Relaxed crystal structures

Nb8Si (P-62m), relaxed in r2SCAN:
{"group": "P-62m", "cell": {"a": 8.241, "c": 2.711}, "sites": [["Nb", "2c", "1/3", "2/3", 0], ["Nb", "3f", 0.3367, 0, 0], ["Nb", "3g", 0.6907, 0, 0.5], ["Si", "1a", 0, 0, 0]]}

Nb8Si (R-3), relaxed in r2SCAN:
{"group": "R-3", "cell": {"a": 8.003, "c": 8.507}, "sites": [["Si", "3a", 0, 0, 0], ["Nb", "6c", 0, 0, 0.3275], ["Nb", "18f", 0.3372, 0.0026, 0.1143]]}

Nb8Si (Cmcm), relaxed in r2SCAN:
{"group": "Cmcm", "cell": {"a": 3.417, "b": 10.093, "c": 18.462}, "sites": [["Nb", "4a", 0, 0, 0], ["Nb", "8f", 0, 0.3041, 0.0546], ["Nb", "8f", 0, 0.615, 0.1161], ["Nb", "8f", 0, 0.9113, 0.166], ["Nb", "4c", 0, 0.226, 0.25], ["Si", "4c", 0, 0.523, 0.25]]}

Nb8Si (P4bm), relaxed in r2SCAN:
{"group": "P4bm", "cell": {"a": 6.582, "c": 29.242}, "sites": [["Nb", "2a", 0, 0, 0], ["Si", "4c", 0.3755, 0.8755, 0.0009], ["Nb", "4c", 0.1684, 0.6684, 0.0617], ["Si", "2a", 0, 0, 0.1036], ["Nb", "4c", 0.3313, 0.8313, 0.1424], ["Nb", "2a", 0, 0, 0.1992], ["Si", "2b", 0.5, 0, 0.2122], ["Nb", "4c", 0.254, 0.754, 0.2553], ["Nb", "2a", 0, 0, 0.3114], ["Nb", "2b", 0.5, 0, 0.3114], ["Nb", "4c", 0.252, 0.752, 0.3675], ["Nb", "2a", 0, 0, 0.4243], ["Nb", "2b", 0.5, 0, 0.4253], ["Nb", "4c", 0.25, 0.75, 0.4813], ["Nb", "2a", 0, 0, 0.538], ["Nb", "2b", 0.5, 0, 0.5376], ["Nb", "4c", 0.2499, 0.7499, 0.5948], ["Nb", "2a", 0, 0, 0.6511], ["Nb", "2b", 0.5, 0, 0.6517], ["Nb", "4c", 0.2492, 0.7492, 0.7077], ["Nb", "2a", 0, 0, 0.7648], ["Nb", "2b", 0.5, 0, 0.765], ["Nb", "4c", 0.243, 0.743, 0.8217], ["Nb", "2a", 0, 0, 0.8814], ["Nb", "2b", 0.5, 0, 0.8727], ["Nb", "4c", 0.187, 0.687, 0.9403]]}

Nb8Si (C2/m), relaxed in r2SCAN:
{"group": "C2/m", "cell": {"a": 9.971, "b": 3.402, "c": 18.755, "beta": 92.35}, "sites": [["Nb", "4i", 0.1407, 0, 0.0208], ["Nb", "4i", 0.4625, 0, 0.1132], ["Si", "4i", 0.7544, 0, 0.107], ["Nb", "4i", 0.1526, 0, 0.1918], ["Nb", "4i", 0.8586, 0, 0.2419], ["Nb", "4i", 0.5517, 0, 0.3031], ["Nb", "4i", 0.2502, 0, 0.358], ["Nb", "4i", 0.9503, 0, 0.4139], ["Nb", "4i", 0.6506, 0, 0.4722]]}

Nb8Si (P4/mmm), relaxed in r2SCAN:
{"group": "P4/mmm", "cell": {"a": 13.628, "c": 3.405}, "sites": [["Nb", "1a", 0, 0, 0], ["Si", "4l", 0.1945, 0, 0], ["Nb", "4k", 0.1321, 0.1321, 0.5], ["Nb", "4m", 0.3344, 0, 0.5], ["Nb", "8p", 0.3219, 0.1614, 0], ["Nb", "4k", 0.3271, 0.3271, 0.5], ["Nb", "2f", 0, 0.5, 0], ["Nb", "4o", 0.166, 0.5, 0.5], ["Nb", "4n", 0.3286, 0.5, 0], ["Nb", "1d", 0.5, 0.5, 0.5]]}

Nb8Si (Immm), relaxed in r2SCAN:
{"group": "Immm", "cell": {"a": 13.722, "b": 27.104, "c": 3.397}, "sites": [["Nb", "2a", 0, 0, 0], ["Si", "4e", 0.1925, 0, 0], ["Si", "4g", 0, 0.0989, 0], ["Nb", "2b", 0, 0.5, 0.5], ["Nb", "8n", 0.3195, 0.0803, 0], ["Nb", "8n", 0.1581, 0.163, 0], ["Nb", "4h", 0, 0.3387, 0.5], ["Nb", "4g", 0, 0.2569, 0], ["Nb", "8n", 0.3314, 0.2468, 0], ["Nb", "8n", 0.1777, 0.3385, 0], ["Nb", "4h", 0, 0.1702, 0.5], ["Nb", "4g", 0, 0.4183, 0], ["Nb", "8n", 0.3687, 0.4329, 0], ["Nb", "4f", 0.1677, 0.5, 0]]}

Nb8Si (C2/m), relaxed in r2SCAN:
{"group": "C2/m", "cell": {"a": 18.439, "b": 3.399, "c": 20.545, "beta": 100.96}, "sites": [["Nb", "2a", 0, 0, 0], ["Si", "4i", 0.1335, 0, 0.9669], ["Si", "4i", 0.0609, 0, 0.1284], ["Nb", "4i", 0.6291, 0, 0.0638], ["Nb", "4i", 0.4497, 0, 0.1107], ["Nb", "4i", 0.7328, 0, 0.9467], ["Nb", "4i", 0.6082, 0, 0.2204], ["Nb", "4i", 0.8281, 0, 0.1564], ["Nb", "4i", 0.2125, 0, 0.1854], ["Nb", "4i", 0.9953, 0, 0.2384], ["Nb", "4i", 0.385, 0, 0.2657], ["Nb", "4i", 0.7754, 0, 0.299], ["Nb", "4i", 0.1653, 0, 0.3333], ["Nb", "4i", 0.552, 0, 0.3575], ["Nb", "4i", 0.9427, 0, 0.3824], ["Nb", "4i", 0.3333, 0, 0.4124], ["Nb", "4i", 0.7213, 0, 0.4438], ["Nb", "4i", 0.1091, 0, 0.473], ["Nb", "2d", 0.5, 0, 0.5]]}

Nb8Si (C2/m), relaxed in r2SCAN:
{"group": "C2/m", "cell": {"a": 18.44, "b": 3.397, "c": 41.139, "beta": 101.16}, "sites": [["Nb", "4i", 0.6925, 0, 0.0028], ["Nb", "4i", 0.0867, 0, 0.0198], ["Nb", "4i", 0.4721, 0, 0.0355], ["Nb", "4i", 0.8486, 0, 0.0599], ["Si", "4i", 0.2368, 0, 0.0495], ["Nb", "4i", 0.6682, 0, 0.0811], ["Nb", "4i", 0.0317, 0, 0.0871], ["Si", "4i", 0.4333, 0, 0.0976], ["Nb", "4i", 0.2991, 0, 0.1139], ["Si", "4i", 0.1656, 0, 0.13], ["Nb", "4i", 0.5668, 0, 0.1405], ["Nb", "4i", 0.929, 0, 0.146], ["Si", "4i", 0.3605, 0, 0.1781], ["Nb", "4i", 0.7494, 0, 0.1688], ["Nb", "4i", 0.1278, 0, 0.1919], ["Nb", "4i", 0.5121, 0, 0.2065], ["Nb", "4i", 0.9078, 0, 0.224], ["Nb", "4i", 0.295, 0, 0.2328], ["Nb", "4i", 0.6847, 0, 0.2465], ["Nb", "4i", 0.0751, 0, 0.2631], ["Nb", "4i", 0.4654, 0, 0.2805], ["Nb", "4i", 0.8519, 0, 0.2924], ["Nb", "4i", 0.2426, 0, 0.305], ["Nb", "4i", 0.6332, 0, 0.3201], ["Nb", "4i", 0.0215, 0, 0.3354], ["Nb", "4i", 0.4093, 0, 0.3502], ["Nb", "4i", 0.7997, 0, 0.3637], ["Nb", "4i", 0.19, 0, 0.3778], ["Nb", "4i", 0.5791, 0, 0.3921], ["Nb", "4i", 0.9681, 0, 0.4071], ["Nb", "4i", 0.3576, 0, 0.4214], ["Nb", "4i", 0.7473, 0, 0.4354], ["Nb", "4i", 0.1368, 0, 0.4495], ["Nb", "4i", 0.5261, 0, 0.464], ["Nb", "4i", 0.9155, 0, 0.4789], ["Nb", "4i", 0.3052, 0, 0.493]]}

Nb8Si (Cmcm), relaxed in r2SCAN:
{"group": "Cmcm", "cell": {"a": 3.397, "b": 41.659, "c": 17.865}, "sites": [["Nb", "4c", 0, 0.7225, 0.25], ["Si", "4c", 0, 0.7869, 0.25], ["Si", "4c", 0, 0.6587, 0.25], ["Nb", "4c", 0, 0.3328, 0.25], ["Nb", "4c", 0, 0.1122, 0.25], ["Nb", "4c", 0, 0.8886, 0.25], ["Nb", "4c", 0, 0.5549, 0.25], ["Nb", "4c", 0, 0.4428, 0.25], ["Nb", "4c", 0, -0.0011, 0.25], ["Si", "8f", 0, 0.7225, 0.1005], ["Nb", "8f", 0, 0.2655, 0.1508], ["Nb", "8f", 0, 0.179, 0.1473], ["Nb", "8f", 0, 0.8286, 0.1278], ["Nb", "8f", 0, 0.6167, 0.1289], ["Nb", "8f", 0, 0.3856, 0.1212], ["Nb", "8f", 0, 0.0571, 0.1254], ["Nb", "8f", 0, 0.9422, 0.1216], ["Nb", "8f", 0, 0.4994, 0.1227], ["Nb", "8f", 0, 0.2243, 0.9915], ["Nb", "8f", 0, 0.6717, 0.0025], ["Nb", "8f", 0, 0.1168, 0.0051], ["Nb", "8f", 0, 0.5584, 0.0034], ["Nb", "4a", 0, 0, 0]]}

Nb8Si (C2/m), relaxed in r2SCAN:
{"group": "C2/m", "cell": {"a": 24.419, "b": 3.395, "c": 18.81, "beta": 125.87}, "sites": [["Nb", "2a", 0, 0, 0], ["Si", "4i", 0.1304, 0, 0.0626], ["Si", "4i", 0.0348, 0, 0.163], ["Nb", "4i", 0.5648, 0, 0.9318], ["Nb", "4i", 0.6124, 0, 0.1535], ["Nb", "4i", 0.7251, 0, 0.1072], ["Nb", "4i", 0.5604, 0, 0.2816], ["Nb", "4i", 0.1879, 0, 0.9715], ["Nb", "4i", 0.2427, 0, 0.2353], ["Nb", "4i", 0.0481, 0, 0.7808], ["Nb", "4i", 0.1627, 0, 0.3209], ["Nb", "4i", 0.6578, 0, 0.8366], ["Nb", "4i", 0.7689, 0, 0.3721], ["Nb", "4i", 0.137, 0, 0.7006], ["Nb", "4i", 0.5226, 0, 0.6359], ["Nb", "4i", 0.0906, 0, 0.4275], ["Nb", "4i", 0.6165, 0, 0.5661], ["Nb", "4i", 0.6986, 0, 0.4778], ["Nb", "2c", 0, 0, 0.5]]}
